Relaxed structures: In0.25Ga0.75As0.3125Sb0.6875/In0.25Al0.75As0.1875Sb0.8125 on InAs(001)

Each layer is strained to the substrate's lattice, and an alloy is one quasirandom cell.

A superlattice of the two layers (Al17As10Ga17In14Sb38), relaxed in r2SCAN:
96
Lattice="8.6069 0 0 0 8.6069 0 0 0 36.8709" pbc="T T T"
Ga 0.074 4.327 0.641
In 8.544 8.605 0.738
Ga 4.257 4.342 0.752
Ga 4.36 8.579 0.808
Sb 6.499 4.321 2.125
As 6.375 8.596 2.198
Sb 2.134 4.306 2.301
Sb 2.216 0.01 2.352
In 6.455 2.07 3.778
Ga 2.139 6.451 3.814
In 6.477 6.543 3.8
Ga 2.17 2.166 3.863
Sb 0.114 6.489 5.446
Sb 4.202 6.477 5.382
Sb 0.088 2.115 5.453
Sb 4.236 2.13 5.464
Ga 0.051 4.308 6.919
Ga 4.276 4.345 6.869
Ga 0.167 8.597 7.028
Ga 4.175 8.561 6.98
Sb 6.436 4.398 8.334
Sb 6.456 8.499 8.349
Sb 2.197 4.303 8.456
As 2.19 8.581 8.483
Ga 2.261 2.043 9.859
In 6.336 2.149 9.922
Ga 2.176 6.532 9.92
Ga 6.437 6.443 9.971
As 0.017 6.407 11.246
Sb 0.11 2.204 11.337
As 4.285 6.483 11.31
As 4.179 2.103 11.399
Ga 4.235 4.316 12.614
Ga 0.071 4.428 12.717
Ga 4.298 8.573 12.744
In 8.556 8.492 12.851
Sb 6.42 4.308 14.067
As 6.3 8.594 14.171
Sb 2.195 4.343 14.284
Sb 2.25 8.571 14.417
In 6.389 2.075 15.745
In 6.353 6.522 15.746
Ga 2.186 2.19 15.829
Ga 2.228 6.414 15.892
Sb 0.045 6.393 17.309
Sb 0.06 2.197 17.352
Sb 4.211 2.133 17.502
Sb 4.235 6.458 17.537
Al 8.592 4.318 18.915
Al 4.303 4.293 19.019
In 0.117 8.574 19.005
Al 4.148 8.598 19.081
Sb 2.114 4.382 20.486
Sb 6.479 4.357 20.52
Sb 6.378 8.551 20.506
As 2.215 8.526 20.592
Al 2.157 6.537 22.039
In 2.133 2.093 22.077
Al 6.454 6.48 22.102
In 6.479 2.127 22.195
Sb 0.016 6.499 23.623
Sb 4.29 6.481 23.619
Sb 4.264 2.119 23.832
Sb 0.044 2.117 23.903
Al 4.308 4.355 25.187
Al 8.597 4.391 25.243
Al 4.214 8.544 25.3
Al 0.097 8.516 25.354
Sb 2.181 4.434 26.706
As 2.178 8.469 26.71
Sb 6.419 4.347 26.789
Sb 6.436 8.571 26.783
In 2.168 2.065 28.17
Al 6.43 2.143 28.288
Al 2.265 6.558 28.265
Al 6.324 6.477 28.381
Sb 0.029 6.423 29.695
Sb 8.558 2.195 29.835
As 4.256 6.518 29.766
Sb 4.344 2.113 29.897
Al 4.273 4.463 31.165
Al 0.026 4.364 31.318
Al 4.229 8.462 31.336
In 0.068 8.553 31.458
Sb 6.403 4.459 32.742
Sb 2.207 4.413 32.802
As 2.291 8.485 32.866
Sb 6.33 8.496 32.942
In 2.257 2.067 34.331
In 6.377 2.237 34.404
Al 2.215 6.549 34.382
Al 6.42 6.409 34.516
Sb 0.05 6.411 35.911
Sb 0.033 2.222 35.975
Sb 4.278 6.47 36.07
Sb 4.292 2.146 36.205
